Relaxed structures from a DFT study of an ordered monolayer of the thiol C12H26S (R-SH → RS* + H*, R = dodecyl, H* on a surface anion) on bare monoclinic HfO2(-111)

They can include metastable forms, forms that only their symmetry keeps from distorting, and reference structures, such as a clean host or a free molecule. Many lattices were held, and may come from another functional. Learned potentials proposed many of the starting structures, and made any amorphous part.

A slab (24 C, 52 H, 12 Hf, 24 O and 2 S atoms), relaxed in rev-vdW-DF2 with the first 12 atoms held:
114
Lattice="6.2653 3.6776 0 -5.6051 3.6776 0 0 0 48" pbc="T T F"
O -3.946 3.174 1
O 4.985 4.093 1.448
O -1.22 4.177 1.553
Hf -2.428 2.306 1.904
O 2.559 4.306 1.949
O 1.771 1.988 2.135
Hf 3.791 2.556 2.16
Hf 0.645 3.773 2.445
Hf -5.026 3.994 2.425
O 0.221 5.776 2.943
O -0.571 2.208 3.154
O -3.358 3.061 3.492
O 3.724 2.883 4.13
O 1.029 3.84 4.502
O 0.234 0.274 4.732
Hf -0.112 5.701 5.036
Hf -0.284 2.248 5.304
O -1.38 4.102 5.258
O -2.227 1.675 5.541
Hf -3.341 3.495 5.491
Hf 2.763 3.786 5.744
O 1.785 1.813 6.067
O 1.623 5.604 6.264
O 4.523 2.941 6.6
O -0.263 2.614 7.348
O -3.024 3.542 7.665
O 2.419 3.666 7.835
Hf 1.465 1.698 8.219
Hf 2.031 5.622 8.483
Hf 4.5 3.211 8.563
O 0.032 5.071 8.64
O -5.347 3.764 8.66
Hf -1.266 3.501 8.918
O -2.205 1.531 9.109
O -2.356 5.382 9.283
O 0.452 2.597 9.865
H 0.958 3.256 10.418
S 1.908 5.214 11.029
H -0.44 5.802 11.134
H 0.624 7.24 11.115
C 0.489 6.234 11.552
H -2.694 2.638 11.698
H 1.696 1.065 11.836
S -1.741 3.659 11.813
H 3.022 2.227 11.858
C -2.945 4.97 12.316
H -0.705 1.09 13.006
H 4.12 3.761 13.034
C 0.388 6.34 13.064
C 5.135 3.855 13.464
H -0.005 5.397 13.484
H 1.403 6.463 13.487
H 0.646 2.552 13.807
H 2.079 3.569 13.789
C -3.082 5.121 13.837
C 1.657 2.652 14.242
H -3.506 4.196 14.267
H -2.077 5.228 14.283
H -1.538 2.496 14.886
H 3.241 5.228 14.914
C 5.045 4.043 14.97
H -0.199 0.43 15.392
C -2.009 1.611 15.352
H 4.588 3.15 15.435
C 1.546 2.837 15.765
H -0.266 4.033 15.762
H 1.22 4.982 15.752
H 1.081 1.938 16.212
H 2.562 2.892 16.201
C 0.753 4.081 16.193
H -3.896 3.026 16.804
H -2.394 3.951 16.794
C -2.111 1.809 16.858
C -2.881 3.066 17.246
H -1.093 1.852 17.291
H 3.675 4.601 17.316
C 0.65 4.261 17.714
H -1.138 5.487 17.709
H 0.363 6.41 17.698
H 1.669 4.295 18.147
C -0.119 5.518 18.141
H 0.169 3.37 18.158
H 0.837 0.804 18.711
H 2.343 1.72 18.701
C -2.99 3.255 18.755
H -3.479 2.368 19.201
H -1.974 3.285 19.193
C -3.753 4.515 19.153
H 3.601 3.266 19.614
H 5.107 4.179 19.6
C -0.226 5.71 19.659
C 4.615 3.299 20.056
H -0.717 4.827 20.111
H 0.79 5.743 20.098
H -0.031 2.264 20.598
H 1.476 3.174 20.586
C 1.742 1.033 20.663
C 0.98 2.301 21.046
H -4.358 3.829 21.115
H -2.849 4.741 21.105
H -2.039 1.987 21.461
H 2.72 4.753 21.474
C 4.494 3.52 21.567
C 3.727 4.797 21.928
H 3.996 2.648 22.031
H 5.505 3.56 22.017
C 0.87 2.503 22.555
H 0.317 3.423 22.807
H 0.35 1.657 23.03
H 1.867 2.573 23.016
C 3.593 5.039 23.432
H -3.235 2.287 23.637
H -1.687 1.459 23.912
H 3.063 4.212 23.928

A slab (24 C, 52 H, 12 Hf, 24 O and 2 S atoms), relaxed in rev-vdW-DF2 with the first 12 atoms held:
114
Lattice="6.2653 3.6776 0 -5.6051 3.6776 0 0 0 48" pbc="T T F"
O -3.946 3.174 1
O 4.985 4.093 1.448
O -1.22 4.177 1.553
Hf -2.428 2.306 1.904
O 2.559 4.306 1.949
O 1.771 1.988 2.135
Hf 3.791 2.556 2.16
Hf 0.645 3.773 2.445
Hf -5.026 3.994 2.425
O 0.221 5.776 2.943
O -0.571 2.208 3.154
O -3.358 3.061 3.492
O 3.724 2.888 4.129
O 1.03 3.839 4.502
O 0.234 0.276 4.733
Hf -0.112 5.702 5.036
Hf -0.283 2.251 5.304
O -1.381 4.102 5.252
O -2.224 1.677 5.548
Hf -3.342 3.496 5.49
Hf 2.763 3.788 5.746
O 1.785 1.815 6.069
O 1.624 5.606 6.26
O 4.517 2.933 6.6
O -0.254 2.632 7.348
O -3.017 3.55 7.662
O 2.421 3.669 7.84
Hf 1.473 1.705 8.216
Hf 2.035 5.635 8.486
Hf 4.502 3.212 8.562
O -5.352 3.781 8.629
O 0.037 5.076 8.652
Hf -1.264 3.499 8.914
O -2.19 1.53 9.09
O -2.354 5.375 9.294
O 0.476 2.628 9.881
H 1.005 3.315 10.37
S 1.968 5.405 11.021
H -0.029 0.044 11.097
H -0.414 5.953 11.104
C 0.517 6.386 11.523
H 3.046 2.178 11.832
S -1.781 3.558 11.824
H -3.869 4.676 11.907
H -0.613 4.173 12.155
C -2.892 4.939 12.344
H -0.801 1.193 13.002
C 0.427 6.48 13.038
H 4.095 3.785 13.072
H 1.442 6.654 13.441
C 5.116 3.933 13.47
H 0.105 5.515 13.473
H 0.685 2.465 13.848
H 2.063 3.561 13.762
C -2.993 5.135 13.862
C 1.7 2.638 14.253
H -3.364 4.207 14.332
H -1.984 5.304 14.279
H -1.574 2.548 14.91
C 5.07 4.109 14.979
H 3.234 5.243 14.969
H -0.162 0.53 15.367
C -2.009 1.65 15.386
H 4.66 3.2 15.458
H 1.212 4.996 15.729
C 1.609 2.861 15.773
H -0.242 3.999 15.777
H 2.631 2.964 16.186
C 0.781 4.087 16.19
H 1.186 1.958 16.251
H -2.4 3.98 16.827
C -2.079 1.847 16.892
H -3.885 3.03 16.86
H -1.053 1.911 17.303
C -2.865 3.089 17.289
H 3.735 4.631 17.363
C 0.694 4.287 17.712
H -1.117 5.479 17.719
H 0.366 6.43 17.685
H 1.718 4.347 18.129
C -0.094 5.532 18.139
H 0.239 3.391 18.173
H 2.345 1.743 18.732
H 0.853 0.805 18.761
C -2.958 3.283 18.797
H -1.936 3.332 19.222
C -3.734 4.533 19.194
H -3.427 2.392 19.253
H 3.622 3.262 19.627
H 5.114 4.197 19.597
C -0.187 5.731 19.658
C 4.639 3.311 20.059
H -0.659 4.844 20.12
H 0.832 5.782 20.085
H -0.016 2.269 20.636
H 1.479 3.197 20.608
C 1.771 1.061 20.703
C 0.996 2.323 21.079
H -2.817 4.786 21.136
H -4.314 3.855 21.165
H -2.024 1.999 21.461
H 2.743 4.752 21.484
C 4.529 3.536 21.571
C 3.752 4.806 21.934
H 4.045 2.66 22.042
H 5.543 3.588 22.011
C 0.891 2.538 22.586
H 0.329 3.453 22.833
H 1.889 2.623 23.041
H 0.384 1.69 23.071
C 3.623 5.053 23.437
H -3.212 2.297 23.64
H -1.656 1.484 23.912
H 3.103 4.223 23.94

A slab (24 C, 52 H, 12 Hf, 24 O and 2 S atoms), relaxed in rev-vdW-DF2 with the first 12 atoms held:
114
Lattice="6.2653 3.6776 0 -5.6051 3.6776 0 0 0 48" pbc="T T F"
O -3.946 3.174 1
O 4.985 4.093 1.448
O -1.22 4.177 1.553
Hf -2.428 2.306 1.904
O 2.559 4.306 1.949
O 1.771 1.988 2.135
Hf 3.791 2.556 2.16
Hf 0.645 3.773 2.445
Hf -5.026 3.994 2.425
O 0.221 5.776 2.943
O -0.571 2.208 3.154
O -3.358 3.061 3.492
O 3.728 2.891 4.13
O 1.036 3.852 4.506
O 0.229 0.274 4.739
Hf -0.105 5.7 5.027
O -1.387 4.101 5.215
Hf -0.293 2.262 5.316
Hf -3.342 3.505 5.487
O -2.225 1.672 5.564
Hf 2.762 3.784 5.754
O 1.767 1.82 6.062
O 1.628 5.616 6.289
O 4.505 2.877 6.597
O -0.246 2.712 7.351
O -3.006 3.581 7.634
O 2.403 3.662 7.836
Hf 1.464 1.73 8.207
Hf 4.524 3.175 8.544
Hf 2.066 5.662 8.469
O -5.347 3.783 8.599
O 0.116 5.079 8.814
O -2.141 1.462 8.932
Hf -1.308 3.516 8.959
O -2.355 5.386 9.293
O 0.399 2.609 9.883
H 0.267 2.015 10.644
S -3.232 2.685 10.851
H 1.937 1.291 11.347
H 0.433 0.316 11.366
C -4.118 4.029 11.707
H 0.686 5.308 11.883
H 4.748 3.574 12.14
S -0.56 4.832 12.138
H 3.224 2.695 12.228
C 4.244 2.732 12.644
C -4.086 4.007 13.231
H 1.227 2.468 13.329
H -0.265 1.544 13.356
H -4.538 3.074 13.614
H -3.037 4.009 13.583
C 0.768 1.555 13.756
H 2.417 4.168 14.148
H 3.919 5.088 14.12
C 4.204 2.936 14.158
H -0.369 6.653 14.55
C 3.44 4.199 14.572
H -1.866 5.727 14.627
H -1.07 2.932 15.249
H 0.431 3.844 15.227
C 0.705 1.7 15.273
H 0.223 0.809 15.718
H 1.73 1.726 15.691
C -0.053 2.962 15.687
H -3.172 2.838 16.11
C 3.359 4.366 16.093
H 1.583 5.604 16.111
H 2.877 3.472 16.533
H 4.383 4.388 16.513
C 2.604 5.62 16.539
H -1.927 4.408 17.119
H -0.413 5.312 17.118
C -0.159 3.164 17.195
H 0.856 3.194 17.637
C -0.916 4.437 17.572
H -0.656 2.288 17.654
H -4.001 4.24 18.088
C 2.515 5.768 18.061
H 0.749 7.019 18.081
H -2.728 2.098 18.487
C -4.497 3.348 18.514
H 2.022 4.874 18.487
H 2.799 2.223 18.986
H 4.316 3.119 18.996
C -1.045 4.649 19.079
C 3.806 2.247 19.448
H -1.552 3.776 19.531
H -0.036 4.674 19.533
H -0.752 1.088 20.006
H 0.767 1.979 20.014
C -4.598 3.508 20.034
C 0.261 1.099 20.453
H -3.581 3.517 20.472
H 1.164 6.3 20.468
H 1.912 3.725 20.827
H 3.432 4.613 20.836
C 3.664 2.469 20.953
C 2.912 3.754 21.299
H -2.459 5.28 21.407
H -0.937 6.169 21.418
H -1.618 2.551 21.895
H -0.098 3.442 21.901
C 0.14 1.293 21.967
H -0.371 0.418 22.412
H 1.15 1.309 22.418
C -0.61 2.572 22.351
C 2.766 3.988 22.8
H 2.223 4.922 23.018
H 2.219 3.161 23.278
H 3.752 4.052 23.287
C -0.74 2.784 23.859
H -1.287 3.713 24.087
H -1.283 1.952 24.336
H 0.248 2.852 24.341

A slab (12 C, 26 H, 12 Hf, 24 O and 1 S atoms), relaxed in rev-vdW-DF2 with the first 12 atoms held:
75
Lattice="6.2653 3.6776 0 -5.6051 3.6776 0 0 0 48" pbc="T T F"
O -3.946 3.174 1
O 4.985 4.093 1.448
O -1.22 4.177 1.553
Hf -2.428 2.306 1.904
O 2.559 4.306 1.949
O 1.771 1.988 2.135
Hf 3.791 2.556 2.16
Hf 0.645 3.773 2.445
Hf -5.026 3.994 2.425
O 0.221 5.776 2.943
O -0.571 2.208 3.154
O -3.358 3.061 3.492
O 3.731 2.902 4.131
O 1.038 3.854 4.504
O 0.228 0.276 4.741
Hf -0.107 5.701 5.029
O -1.389 4.101 5.196
Hf -0.29 2.264 5.31
Hf -3.342 3.509 5.485
O -2.219 1.673 5.577
Hf 2.763 3.786 5.757
O 1.77 1.829 6.058
O 1.627 5.613 6.284
O 4.488 2.846 6.612
O -0.23 2.751 7.34
O -2.987 3.598 7.615
O 2.407 3.682 7.852
Hf 1.479 1.737 8.203
O -5.359 3.805 8.459
Hf 2.059 5.686 8.466
Hf 4.527 3.204 8.556
O -2.133 1.501 8.918
Hf -1.309 3.513 8.927
O 0.13 5.105 8.93
O -2.342 5.395 9.293
O 0.389 2.566 9.897
H 0.902 3.149 10.49
S -3.288 2.727 10.817
H 5.656 3.401 10.887
H 1.293 1.156 11.495
H 3.335 3.494 11.886
C -4.349 3.8 11.862
C 0.479 6.967 11.904
H 0.476 5.881 12.118
H -1.145 1.412 12.622
C 3.762 3.429 12.908
H 0.972 3.647 12.871
H -3.907 3.781 12.873
C 5.174 4.018 12.89
H 3.812 2.35 13.153
H 2.792 5.215 13.63
C 1.403 3.576 13.892
H -1.395 3.751 13.935
H 5.613 3.964 13.905
C 2.824 4.138 13.883
H 1.432 2.494 14.129
H 0.429 5.367 14.615
C -0.935 3.716 14.943
H 3.244 4.078 14.907
C 0.48 4.293 14.878
H -3.712 3.825 15.064
H -0.882 2.644 15.214
H -1.908 5.515 15.652
H 0.934 4.254 15.888
C -1.832 4.449 15.942
C -3.237 3.858 16.065
H -0.443 0.31 16.171
H -3.167 2.804 16.398
H 1.384 2.005 16.671
H -1.348 4.441 16.938
C 1.462 0.958 17.021
C 0.064 0.353 17.15
H 0.771 6.678 17.539
H -0.574 0.941 17.83
H -3.665 4.683 18.017

A slab (12 C, 26 H, 12 Hf, 24 O and 1 S atoms), relaxed in rev-vdW-DF2 with the first 12 atoms held:
75
Lattice="6.2653 3.6776 0 -5.6051 3.6776 0 0 0 48" pbc="T T F"
O -3.946 3.174 1
O 4.985 4.093 1.448
O -1.22 4.177 1.553
Hf -2.428 2.306 1.904
O 2.559 4.306 1.949
O 1.771 1.988 2.135
Hf 3.791 2.556 2.16
Hf 0.645 3.773 2.445
Hf -5.026 3.994 2.425
O 0.221 5.776 2.943
O -0.571 2.208 3.154
O -3.358 3.061 3.492
O 3.731 2.911 4.129
O 1.036 3.846 4.499
O 0.231 0.28 4.737
Hf -0.111 5.701 5.034
O -1.39 4.101 5.196
Hf -0.284 2.262 5.296
Hf -3.345 3.505 5.488
O -2.209 1.676 5.588
Hf 2.762 3.792 5.756
O 1.775 1.83 6.066
O 1.627 5.608 6.26
O 4.482 2.854 6.614
O -0.208 2.783 7.327
O -2.978 3.586 7.624
O 2.432 3.699 7.865
Hf 1.506 1.732 8.209
O 0.236 0.147 8.391
Hf 2.059 5.693 8.498
Hf 4.522 3.231 8.562
Hf -1.262 3.515 8.876
O 0.112 5.133 8.887
O -2.131 1.545 9.022
O -2.329 5.381 9.291
O 0.404 2.569 9.879
H 0.917 3.04 10.564
H -0.167 0.288 10.747
S -3.749 2.632 10.918
H 3.801 3.291 11.546
C -5.255 3.448 11.575
H -0.05 5.236 11.695
H 0.669 0.569 12.263
C 0.066 6.161 12.292
H 1.49 2.852 12.515
C 4.295 3.114 12.525
H 4.411 4.119 12.972
H -2.299 4.918 12.99
H 0.513 5.85 13.253
C 3.371 2.268 13.399
H -0.795 2.529 13.467
C 1.966 2.857 13.518
H 2.031 3.924 13.805
H 1.078 1.031 14.274
H -1.791 5.848 14.41
C 1.063 2.114 14.501
H -3.14 2.353 14.46
C -0.38 2.616 14.492
H -0.395 3.697 14.729
H 4.969 4.469 15.216
H 0.787 5.837 15.44
C -1.289 1.87 15.469
H 1.481 2.208 15.523
C -2.722 2.399 15.486
H -2.711 3.471 15.761
H 2.611 4.245 16.167
C 2.626 5.317 16.446
H -0.864 1.936 16.49
C 1.195 5.857 16.468
H 1.214 6.922 16.763
H 0.214 4.019 17.117
C 0.265 5.083 17.401
H -0.76 5.486 17.377
H 3.049 5.358 17.468
H 0.62 5.13 18.444
